Relaxed structures: amorphous Ga36In36Zn28 oxide

A learned potential made each cell by melting and quenching, and DFT then relaxed it at 0 K.

A cell of the glass, with its volume free (Ga15In15O57Zn12), relaxed in r2SCAN+rVV10:
99
Lattice="10.6609 0 0 0 10.6609 0 0 0 10.6609" pbc="T T T"
O 7.237 3.584 0.06
Ga 8.028 10.062 0.116
O 4.438 3.584 0.231
O 4.676 0.967 0.297
Zn 0.246 3.425 0.333
Zn 5.417 8.149 0.276
O 2.917 6.152 0.625
O 3.632 9 0.722
O 9.7 9.878 0.945
O 9.812 1.808 1.04
In 2.974 2.29 1.091
O 6.147 6.634 1.119
O 6.638 9.55 1.32
O 9.386 6.913 1.379
O 1.763 0.524 1.497
Ga 8.221 2.83 1.454
O 1.331 8.115 1.516
O 1.586 3.71 1.702
O 9.422 4.129 2.052
Ga 10.249 8.442 2.084
Ga 2.348 9.541 2.236
In 5.36 0.467 2.294
Zn 2.457 5.344 2.31
O 6.99 1.909 2.51
Zn 8.443 5.75 2.549
In 10.576 0.845 2.786
Zn 5.457 6.107 2.829
Ga 7.124 8.778 2.948
O 4.102 2.101 2.982
Zn 0.32 3.683 3.271
O 6.894 4.736 3.289
O 8.858 8.645 3.337
O 3.796 9.909 3.289
Zn 5.563 3.323 3.383
O 0.644 9.675 3.389
O 4.004 5.057 3.481
O 6.058 7.638 3.935
O 6.489 10.237 3.959
O 1.081 2.015 4.062
O 1.441 5.048 4.219
O 8.731 6.062 4.512
O 0.417 7.451 4.678
O 9.367 0.667 4.77
In 2.997 1.75 4.858
Ga 7.915 4.27 4.882
O 9.704 3.7 4.954
In 4.809 9.339 5.027
In 7.333 1.075 5.087
Ga 10.52 5.683 5.123
In 9.901 9.232 5.079
O 6.55 2.963 5.248
Ga 3.209 5.119 5.209
O 4.675 0.73 5.578
In 7.192 7.005 5.726
Zn 10.485 2.061 5.846
Ga 1.707 7.883 5.879
O 4.892 5.903 6.002
O 3.523 3.446 6.09
O 3.192 8.884 6.291
O 2.373 6.277 6.469
O 8.578 8.419 6.512
O 1.539 1.379 6.639
O 7.431 5.055 6.617
O 5.862 8.368 6.614
O 0.597 9.097 6.825
O 10.376 5.635 6.98
In 5.478 4.228 7.066
O 7.173 0.397 7.159
Zn 5.273 1.051 7.358
O 9.175 2.563 7.515
Zn 2.078 10.241 7.496
In 4.34 7.293 7.614
In 8.947 4.53 8.042
In 2.505 2.476 8.12
Zn 6.738 9.28 8.061
O 3.638 0.681 8.336
In 1.275 5.833 8.322
In 9.727 8.664 8.264
Ga 8.384 1.177 8.394
O 5.697 2.655 8.358
O 2.716 4.394 8.691
O 9.839 0.078 8.767
O 5.239 5.639 8.91
O 2.801 7.14 8.936
O 5.075 8.968 9.168
O 8.197 6.019 9.283
O 7.971 8.794 9.449
O 0.224 7.43 9.517
O 1.951 9.708 9.534
O 10.504 4.737 9.68
Ga 3.822 10.222 9.871
O 7.393 1.002 9.996
O 1.547 2.138 9.978
Ga 3.799 5.122 10.029
Ga 5.844 2.411 10.207
Zn 6.679 5.469 10.336
In 0.491 0.356 10.376
Ga 9.658 6.301 10.363
Ga 2.212 7.874 10.53

A cell of the glass, with its volume free (Ga15In15O57Zn12), relaxed in r2SCAN+rVV10:
99
Lattice="10.7036 0 0 0 10.7036 0 0 0 10.7036" pbc="T T T"
O 6.97 5.291 0.105
O 9.348 3.566 0.166
O 1.425 1.313 0.529
In 5.806 9.902 0.493
O 4.111 0.493 0.648
In 2.477 4.534 0.552
O 6.749 2.763 0.892
O 9.302 0.738 1.029
O 7.746 8.016 1.001
O 0.629 9.073 0.97
O 4.197 3.643 1.219
Ga 7.984 4.166 1.462
O 1.968 6.399 1.546
O 5.026 6.848 1.625
Zn 9.633 8.219 1.692
In 10.608 2.293 1.777
In 2.234 10.605 1.878
In 5.081 1.993 2.12
O 1.102 3.938 2.053
Ga 6.741 7 2.233
Zn 8.201 0.006 2.403
O 6.169 10.593 2.475
Zn 3.435 7.145 2.598
O 3.407 9.075 2.603
O 8.955 3.136 2.813
O 7.386 5.345 2.758
Ga 0.74 5.604 2.791
O 9.932 6.639 2.831
O 0.92 0.998 3.287
O 9.119 9.245 3.329
O 3.662 0.976 3.355
Ga 4.609 10.071 3.551
O 6.158 2.785 3.81
O 6.823 7.786 3.93
Ga 7.956 2.494 4.235
O 8.348 0.705 4.374
O 0.685 8.593 4.421
Zn 8.004 5.369 4.531
O 3.733 6.578 4.468
Ga 9.816 7.605 4.496
In 10.479 10.473 4.545
O 1.235 5.59 4.573
Ga 2.145 1.763 4.669
O 3.378 3.176 4.796
Zn 2.032 7.472 5.041
In 7.305 9.646 5.029
O 5.122 9.368 5.147
Zn 2.907 4.926 5.202
Ga 5.083 2.778 5.317
In 5.459 7.14 5.408
O 0.684 2.644 5.566
O 8.338 3.614 5.638
O 9.575 6.049 5.565
Zn 10.42 4.306 5.743
O 2.29 0.32 5.804
O 8.843 8.503 5.928
O 5.377 1.175 6.056
O 6.928 5.861 6.107
Zn 3.985 10.479 6.437
O 10.412 10.677 6.575
O 2.368 8.22 6.749
O 5.447 3.863 6.814
Zn 8.413 6.848 7.047
Ga 7.36 4.216 7.21
O 3.055 5.403 7.201
O 7.073 10.091 7.159
Zn 1.317 9.658 7.314
O 5.065 7.587 7.413
In 0.467 1.78 7.504
O 10.488 3.823 7.873
Ga 3.318 7.184 7.881
In 9.033 9.682 7.873
In 6.17 1.217 7.99
Zn 1.538 4.556 8.034
Ga 4.137 3.949 8.143
O 7.568 2.704 8.303
O 2.584 2.877 8.283
Ga 6.002 8.94 8.311
O 4.58 10.432 8.32
O 8.331 5.368 8.4
O 7.778 8.022 8.6
O 1.633 0.352 8.666
O 9.639 0.879 8.901
O 0.02 8.821 8.872
O 4.996 2.601 9.305
In 3.32 1.188 9.51
Ga 9.821 4.767 9.472
O 2.822 7.544 9.601
O 4.268 5.092 9.693
O 6.954 0.203 9.816
O 1.084 5.169 9.821
O 5.61 8.302 10.009
Ga 7.838 6.873 10.091
In 8.223 1.839 10.151
In 0.182 10.557 10.224
In 0.875 7.367 10.3
O 9.647 6.452 10.443
Zn 4.429 6.907 10.523
Ga 5.556 3.979 10.611

A cell of the glass, with its volume free (Ga15In15O57Zn12), relaxed in r2SCAN+rVV10:
99
Lattice="10.8645 0 0 0 10.8645 0 0 0 10.8645" pbc="T T T"
O 4.409 6.129 0.217
Ga 8.218 4.395 0.262
O 2.057 4.595 0.272
O 7.321 2.754 0.509
O 2.04 7.708 0.55
O 9.678 8.012 0.604
Zn 10.208 9.929 1.145
O 1.273 10.287 1.079
O 9.766 4.763 1.341
O 4.415 3.22 1.449
O 7.231 0.016 1.472
Ga 2.203 0.967 1.456
In 5.66 1.547 1.542
O 6.994 5.553 1.455
In 7.294 8.721 1.722
O 3.901 0.447 2.025
In 4.953 5.111 2.017
Zn 9.803 6.723 1.996
O 1.361 2.253 2.49
In 2.046 7.249 2.538
O 9.224 9.77 2.815
In 10.188 3.394 2.874
O 5.597 8.584 3.005
Zn 3.97 9.692 3.016
Ga 8.145 0.468 3.137
O 3.365 5.8 3.088
O 0.323 6.455 3.227
O 8.23 7.403 3.179
O 6.803 1.93 3.35
Ga 7.498 5.735 3.26
O 9.639 1.506 3.617
O 2.411 8.831 3.724
O 8.678 4.49 3.911
O 5.952 5.03 4.053
Ga 1.873 2.698 4.226
O 0.554 4 4.418
Zn 5.785 0.866 4.551
O 7.383 10.349 4.677
In 9.067 8.889 4.798
O 3.462 3.243 4.878
O 4.418 10.508 4.859
Ga 0.239 5.747 5
In 7.279 3.48 5.095
In 3.797 5.401 5.06
In 5.874 8.748 5.117
Ga 10.173 1.168 5.437
O 1.155 1.517 5.508
Zn 2.349 8.122 5.479
O 10.048 7.235 5.552
O 1.889 6.241 5.814
O 4.536 7.295 5.895
O 6.088 2.002 6.08
O 8.773 2.241 6.11
O 9.965 10.321 6.141
O 7.468 7.831 6.254
Zn 4.397 2.742 6.533
Ga 3.842 10.587 6.594
O 4.838 4.624 6.726
O 7.728 4.985 6.71
Zn 6.121 6.1 6.845
Ga 8.951 6.453 6.842
O 10.353 5.09 6.905
O 2.545 9.337 6.918
Zn 7.395 1.018 7.107
O 5.393 9.688 7.288
In 1.596 2.118 7.499
O 3.536 1.261 7.584
In 9.191 3.481 7.827
Zn 1.152 5.698 7.758
O 10.574 1.646 8
O 2.009 3.964 8.102
In 3.953 8.214 8.066
Zn 3.761 4.815 8.266
In 7.144 8.648 8.378
O 7.983 10.521 8.355
In 10.138 10.516 8.368
O 5.714 7.09 8.515
O 8.948 7.46 8.458
O 7.509 2.341 8.615
O 2.927 6.516 8.628
O 0.487 9.041 9.233
O 4.474 3.517 9.45
Zn 3.996 0.587 9.566
O 0.56 6.194 9.634
Ga 6.239 3.13 9.716
O 3.456 9.604 9.65
O 9.517 3.879 9.811
O 6.95 4.942 9.799
Ga 10.254 7.585 9.768
O 5.669 1.187 10.242
In 7.82 0.85 10.294
Ga 6.059 6.502 10.306
Ga 2.557 6.255 10.43
O 9.684 0.107 10.469
Ga 1.862 9.326 10.485
O 2.551 1.606 10.572
Zn 0.238 4.472 10.566
O 6.833 8.172 10.628
Ga 3.283 3.27 10.845

A cell of the glass, with its volume free (Ga15In15O57Zn12), relaxed in r2SCAN+rVV10:
99
Lattice="10.7219 0 0 0 10.7219 0 0 0 10.7219" pbc="T T T"
O 2.854 2.095 0.001
O 6.662 5.733 0.187
O 2.326 6.653 0.226
O 4.612 10.283 0.401
Zn 8.637 5.561 0.47
O 10.404 1.545 0.626
Ga 6.156 3.869 0.763
In 1.09 3.066 0.959
O 4.708 7.615 1.118
Ga 6.598 7.509 1.182
O 2.016 9.283 1.291
O 9.522 9.227 1.499
O 7.983 3.974 1.583
In 3.764 5.698 1.562
O 7.372 0.983 1.674
Zn 8.854 2.198 1.697
In 3.634 1.985 2.047
In 0.445 10.598 1.974
O 8.125 6.743 2.088
O 2.525 4.107 2.229
Ga 4.719 9.551 2.185
O 5.26 3.238 2.313
O 6.498 9.001 2.39
O 1.659 1.524 2.586
O 10.662 3.972 2.567
O 0.31 6.928 2.572
Ga 9.468 7.828 2.777
Ga 1.872 8.152 2.771
O 4.658 0.487 3.019
O 5.392 5.668 3.079
O 9.66 0.931 3.186
Ga 1.159 5.292 3.184
O 2.658 6.491 3.237
In 7.819 10.483 3.254
In 7.597 5.109 3.383
O 3.643 8.802 3.513
O 0.957 9.402 3.877
In 0.248 2.363 3.983
Ga 4.894 3.997 4.077
O 8.826 8.857 4.2
In 4.373 7.074 4.45
Ga 5.009 0.758 4.824
O 8.797 6.062 4.812
O 6.867 0.67 4.936
O 4.177 2.445 4.857
O 9.316 3.268 4.907
O 6.627 3.99 4.902
O 0.945 5.186 5.076
Zn 2.556 9.632 5.167
Zn 7.743 2.358 5.441
O 6.16 7.032 5.427
Zn 10.366 9.429 5.431
O 4.068 5.104 5.515
Ga 9.916 4.84 5.609
O 1.282 2.181 5.758
In 7.997 7.804 5.87
O 4.15 10.393 5.998
O 3.12 7.762 6.103
O 9.418 0.38 6.293
Zn 3.043 2.774 6.402
In 6.137 5.289 6.529
In 2.262 5.938 6.591
O 1.211 10.074 6.594
Ga 0.364 0.982 6.797
O 9.834 8.074 6.841
O 6.879 9.092 7.205
O 7.305 2.271 7.331
Zn 4.266 8.929 7.305
In 7.686 0.229 7.503
O 9.969 4.748 7.455
O 2.212 4.167 7.768
O 7.56 6.479 7.811
Zn 0.984 8.812 8.048
O 3.947 2.203 8.077
Zn 9.585 6.588 8.073
O 5.445 4.364 8.163
Ga 0.476 3.706 8.328
O 1.191 6.843 8.263
O 0.358 1.876 8.421
Ga 5.852 2.501 8.421
Ga 6.736 7.951 8.644
O 5.753 0.441 8.734
O 2.924 9.523 8.749
O 4.913 7.582 8.803
Zn 3.35 3.632 9.34
In 3.681 0.605 9.396
Zn 5.312 5.783 9.468
O 8.435 10.619 9.529
O 0.096 9.488 9.632
Zn 10.235 0.661 9.66
Ga 0.856 6.251 10.005
O 0.557 4.384 10.083
O 6.316 2.525 10.247
O 9.757 6.806 10.154
O 7.388 8.365 10.348
Ga 9.256 8.872 10.386
In 3.316 8.441 10.462
In 6.643 0.362 10.635
O 4.38 4.548 10.672

A cell of the glass, with its volume free (Ga15In15O56Zn11), relaxed in r2SCAN+rVV10:
97
Lattice="10.5996 0 0 0 10.5996 0 0 0 10.5996" pbc="T T T"
In 6.477 7.641 0.172
O 9.921 6.4 0.262
O 7.257 3.448 0.441
O 4.962 6.081 0.471
Zn 1.309 1.001 0.767
O 8.312 1.053 0.78
O 5.479 0.77 0.896
Ga 1.005 6.089 0.887
O 8.041 8.836 0.87
O 10.429 3.849 1.03
O 4.629 8.605 0.953
O 1.895 7.761 1.117
In 8.583 4.984 1.177
In 3.342 3.591 1.268
O 10.531 10.383 1.446
Ga 6.555 2.105 1.597
O 2.763 10.421 1.593
In 3.731 6.869 1.898
Ga 4.599 10.169 1.946
O 2.324 5.301 2.006
O 1.802 2.433 2.084
O 7.32 6.402 2.054
O 5.175 3.268 2.303
Zn 0.855 8.896 2.375
Ga 9.079 0.783 2.454
In 8.531 8.022 2.714
Ga 0.205 3.297 2.862
O 10.498 7.171 2.939
O 9.023 4.095 3.12
O 7.374 1.659 3.204
Zn 2.123 0.875 3.285
O 10.332 1.604 3.608
Zn 6.321 6.049 3.611
O 5.312 9.857 3.612
O 8.789 9.93 3.631
O 4.525 6.93 3.82
O 1.263 9.871 4.038
In 5.211 3.005 4.326
O 0.94 4.244 4.311
Ga 0.443 6.049 4.362
O 7.158 7.747 4.419
O 3.296 1.725 4.484
In 7.019 0.086 4.615
O 3.787 4.371 4.795
Ga 8.556 4.288 4.879
Ga 5.31 8.359 4.854
O 6.672 4.718 4.994
O 1.94 7.003 5.018
In 10.217 0.156 5.301
O 9.511 5.805 5.338
Ga 1.847 8.808 5.425
Ga 3.467 5.99 5.525
O 5.806 1.555 5.64
In 2.234 3.218 5.731
Zn 8.612 7.485 5.739
Zn 4.082 0.542 5.829
O 3.665 9.175 5.758
O 10.131 8.634 5.938
O 8.35 0.295 6.29
O 8.503 3.144 6.318
O 6.095 9.399 6.293
O 4.946 6.827 6.377
O 0.65 1.952 6.571
Ga 6.34 5.564 6.73
O 1.353 9.932 6.847
Zn 7.209 1.821 6.976
O 2.521 5.067 6.955
O 3.347 1.925 7.148
O 7.716 6.653 7.26
Ga 9.829 2.678 7.506
Zn 7.577 9.364 7.548
In 4.577 8.604 7.709
Ga 0.146 8.803 7.809
O 5.771 4.28 7.864
O 0.445 6.99 8.091
In 1.901 0.833 8.211
Zn 4.658 2.664 8.276
Ga 2.044 6.089 8.384
O 9.981 4.171 8.63
O 9.049 8.794 8.635
O 6.373 1.618 8.691
O 9.376 1.377 8.765
In 9.185 6.301 8.789
O 3.154 7.521 8.783
O 3.705 10.304 8.908
O 6.184 8.961 9.061
O 0.868 9.81 9.429
Zn 5.521 0.165 9.659
O 1.494 2.102 9.812
Zn 7.991 2.17 9.771
Ga 0.584 3.678 9.947
In 5.831 4.627 9.94
O 7.487 5.929 9.939
O 1.77 5.137 9.964
O 4.271 3.267 10.09
In 2.72 9.018 10.271
In 9.347 10.07 10.288
